Relaxed surfaces of AlHf3C (Pm-3m)

Miller indices refer to the conventional cell with roughly a = 4.5 Å. A slab's termination, or an adsorbate's site, needn't be the most stable one. Unless it was free, the lattice is the bulk crystal's, which may come from another functional.

A (100) slab (3 Al, 3 C and 9 Hf atoms), relaxed in r2SCAN with the first 5 atoms held:
15
Lattice="4.447 0 0 0 4.447 0 0 0 26.1175" pbc="T T F"
Al 0 0 11.947
Hf 2.224 2.224 11.947
Hf 2.224 0 14.171
Hf 0 2.224 14.171
C 2.224 2.224 14.171
Hf 2.224 2.224 7.563
Al 0 0 7.71
C 2.224 2.224 9.713
Hf 2.224 0 9.757
Hf 0 2.224 9.757
Al 0 0 16.435
Hf 2.224 2.224 16.391
Hf 2.224 0 18.481
Hf 0 2.224 18.481
C 2.224 2.224 18.796

A (111) slab (12 Al, 12 C and 36 Hf atoms), relaxed in r2SCAN with the first 22 atoms held:
60
Lattice="6.289 0 0 0 10.8929 0 0 0 30.4049" pbc="T T F"
C 0 3.631 12.635
C 3.145 9.077 12.635
Hf 0 1.815 13.919
Al 3.145 1.815 13.919
Hf 1.572 4.539 13.919
Hf 4.717 4.539 13.919
Al 0 7.262 13.919
Hf 3.145 7.262 13.919
Hf 1.572 9.985 13.919
Hf 4.717 9.985 13.919
C 0 0 15.202
C 3.145 5.446 15.202
Hf 1.572 0.908 16.486
Hf 4.717 0.908 16.486
Al 0 3.631 16.486
Hf 3.145 3.631 16.486
Hf 1.572 6.354 16.486
Hf 4.717 6.354 16.486
Hf 0 9.077 16.486
Al 3.145 9.077 16.486
C 3.145 1.815 17.77
C 0 7.262 17.77
C 0 10.882 7.736
Hf 0 9.028 8.643
Hf 1.588 0.949 8.657
Hf 4.701 0.949 8.657
Hf 3.145 3.631 8.792
Hf 1.542 6.351 8.777
Hf 4.747 6.351 8.777
Al 0 3.656 8.856
Al 3.145 9.058 8.901
C 3.145 1.866 10.033
C 0 7.234 10.047
Al 0 0.005 11.304
Hf 3.145 0.004 11.314
Al 3.145 5.45 11.277
Hf 1.562 8.179 11.344
Hf 4.727 8.179 11.344
Hf 1.571 2.693 11.376
Hf 4.718 2.693 11.376
Hf 0 5.451 11.386
Hf 1.573 2.754 19.029
Hf 4.716 2.754 19.029
Hf 3.145 10.888 19.019
Hf 0 5.443 19.091
Al 3.145 5.441 19.1
Hf 1.583 8.161 19.06
Hf 4.706 8.161 19.06
Al 0 10.89 19.128
C 0 3.581 20.372
C 3.145 9.106 20.358
Al 3.145 1.791 21.549
Al 0 7.282 21.503
Hf 0 1.815 21.613
Hf 1.603 9.988 21.628
Hf 4.686 9.988 21.628
Hf 1.557 4.498 21.748
Hf 4.732 4.498 21.748
Hf 3.145 7.312 21.762
C 3.145 5.457 22.669

A (110) slab (5 Al, 5 C and 15 Hf atoms), relaxed in r2SCAN with the first 13 atoms held:
25
Lattice="4.447 0 0 0 6.289 0 0 0 30.7225" pbc="T T F"
Al 0 0 12.217
Hf 0 3.145 12.217
C 2.224 3.145 12.217
Hf 2.224 1.572 13.789
Hf 2.224 4.717 13.789
Hf 0 0 15.361
C 2.224 0 15.361
Al 0 3.145 15.361
Hf 2.224 1.572 16.934
Hf 2.224 4.717 16.934
Al 0 0 18.506
Hf 0 3.145 18.506
C 2.224 3.145 18.506
Hf 2.224 1.741 7.878
C 2.224 6.228 8.878
Hf 0 6.181 9.092
Al 0 2.915 9.28
Hf 2.224 4.522 10.428
Hf 2.224 1.394 10.779
Hf 2.224 1.394 19.943
Hf 2.224 4.522 20.295
Al 0 2.915 21.443
Hf 0 6.181 21.631
C 2.224 6.228 21.845
Hf 2.224 1.741 22.844

A (111) slab (6 Al, 6 C and 18 Hf atoms), relaxed in r2SCAN with the first 10 atoms held:
30
Lattice="6.289 0 0 3.1445 5.4464 0 0 0 29.1211" pbc="T T F"
C 3.145 1.815 12.635
Hf 1.572 0.908 13.919
Hf 4.717 0.908 13.919
Hf 3.145 3.631 13.919
Al 6.289 3.631 13.919
C 0 0 15.202
Al 3.145 1.815 16.486
Hf 6.289 1.815 16.486
Hf 4.717 4.539 16.486
Hf 7.861 4.539 16.486
C 0 0 7.708
Hf 6.289 1.83 8.669
Hf 4.729 4.532 8.669
Hf 7.849 4.532 8.669
Al 3.145 1.815 8.91
C 6.289 3.631 10.051
Al 0 0 11.318
Hf 4.721 2.726 11.353
Hf 7.857 2.726 11.353
Hf 6.289 5.441 11.353
C 6.289 3.631 17.765
Hf 3.145 0.003 19.045
Hf 1.575 2.721 19.045
Hf 4.714 2.721 19.045
Al 0 0 19.136
C 3.145 1.815 20.353
Hf 1.597 0.922 21.618
Hf 4.692 0.922 21.618
Hf 3.145 3.602 21.618
Al 6.289 3.631 21.578

A (221) slab (7 Al, 7 C and 21 Hf atoms), relaxed in r2SCAN with the first 12 atoms held:
35
Lattice="6.289 0 0 3.1445 9.4335 0 0 0 25.3763" pbc="T T F"
Al 3.145 7.337 11.206
Hf 6.289 7.337 11.206
C 3.145 0 11.947
Hf 1.572 4.717 11.947
Hf 4.717 4.717 11.947
Hf 3.145 2.096 12.688
Al 6.289 2.096 12.688
C 3.145 4.193 13.429
Hf 4.717 8.909 13.429
Hf 7.861 8.909 13.429
Hf 3.145 6.289 14.171
Al 6.289 6.289 14.171
Hf 1.551 1.573 7.629
Hf 4.738 1.573 7.629
Hf 3.145 8.378 8.233
Al 6.289 8.429 8.279
C 6.289 1.017 8.998
Hf 4.736 5.722 8.951
Hf 7.842 5.722 8.951
Al 3.145 3.112 9.714
Hf 6.289 3.106 9.856
C 6.289 5.279 10.42
Hf 1.57 0.498 10.477
Hf 4.719 0.498 10.477
Hf 1.624 3.659 15.039
Hf 4.665 3.659 15.039
C 3.145 8.39 14.966
Al 3.145 0.974 15.52
Hf 6.289 1.022 15.806
C 6.289 3.151 16.352
Hf 4.693 7.688 16.487
Hf 7.885 7.688 16.487
Al 3.145 5.268 16.947
Hf 6.289 4.903 17.595
C 6.289 6.921 17.587

A (211) slab (6 Al, 6 C and 18 Hf atoms), relaxed in r2SCAN with the first 10 atoms held:
30
Lattice="6.289 0 0 0 7.7024 0 0 0 24.9851" pbc="T T F"
Hf 1.572 2.567 11.131
Hf 4.717 2.567 11.131
C 0 1.284 12.039
Al 0 5.135 12.039
Hf 3.145 5.135 12.039
Hf 1.572 0 12.946
Hf 4.717 0 12.946
Hf 0 2.567 13.854
Al 3.145 2.567 13.854
C 3.145 6.419 13.854
Hf 1.588 0.253 7.802
Hf 4.701 0.253 7.802
C 0 6.493 8.249
Hf 3.145 2.817 8.272
Al 0 2.571 8.537
Hf 1.531 5.205 9.281
Hf 4.758 5.205 9.281
Al 3.145 0.042 10.231
C 3.145 3.852 10.171
Hf 0 7.616 10.311
Hf 1.568 5.097 14.699
Hf 4.721 5.097 14.699
Al 0 7.691 15.536
C 0 3.846 15.707
Hf 3.145 7.562 15.818
Hf 1.553 2.535 16.702
Hf 4.736 2.535 16.702
Al 3.145 4.922 17.224
C 3.145 1.335 17.265
Hf 0 5.2 17.319

A (311) slab (8 Al, 8 C and 24 Hf atoms), relaxed in r2SCAN with the first 14 atoms held:
40
Lattice="6.289 0 0 3.1445 10.4291 0 0 0 25.7266" pbc="T T F"
Hf 3.145 1.896 11.522
Al 6.289 1.896 11.522
Hf 4.717 7.111 11.522
Hf 7.861 7.111 11.522
C 6.289 5.689 12.193
Hf 1.572 4.266 12.863
Hf 4.717 4.266 12.863
Hf 3.145 9.481 12.863
Al 6.289 9.481 12.863
C 3.145 2.844 13.534
Hf 1.572 1.422 14.204
Hf 4.717 1.422 14.204
Al 3.145 6.637 14.204
Hf 6.289 6.637 14.204
Hf 6.289 10.304 7.664
Al 6.289 0.044 7.789
C 6.289 3.668 8.364
Hf 1.581 2.373 8.724
Hf 4.708 2.373 8.724
Hf 3.145 7.601 8.926
Al 6.289 7.766 9.073
C 3.145 0.942 9.497
Hf 6.289 4.916 10.007
Al 3.145 4.705 10.291
Hf 4.707 9.997 10.287
Hf 7.871 9.997 10.287
C 3.145 8.517 10.842
C 6.289 0.004 14.941
Hf 3.145 3.848 15.481
Al 6.289 3.772 15.5
Hf 4.745 8.956 15.599
Hf 7.833 8.956 15.599
C 6.289 7.569 16.369
Al 3.145 1.009 16.768
Hf 4.71 6.021 16.757
Hf 7.868 6.021 16.757
Hf 6.289 0.732 16.982
C 3.145 4.698 17.737
Hf 1.536 3.199 17.892
Hf 4.753 3.199 17.892
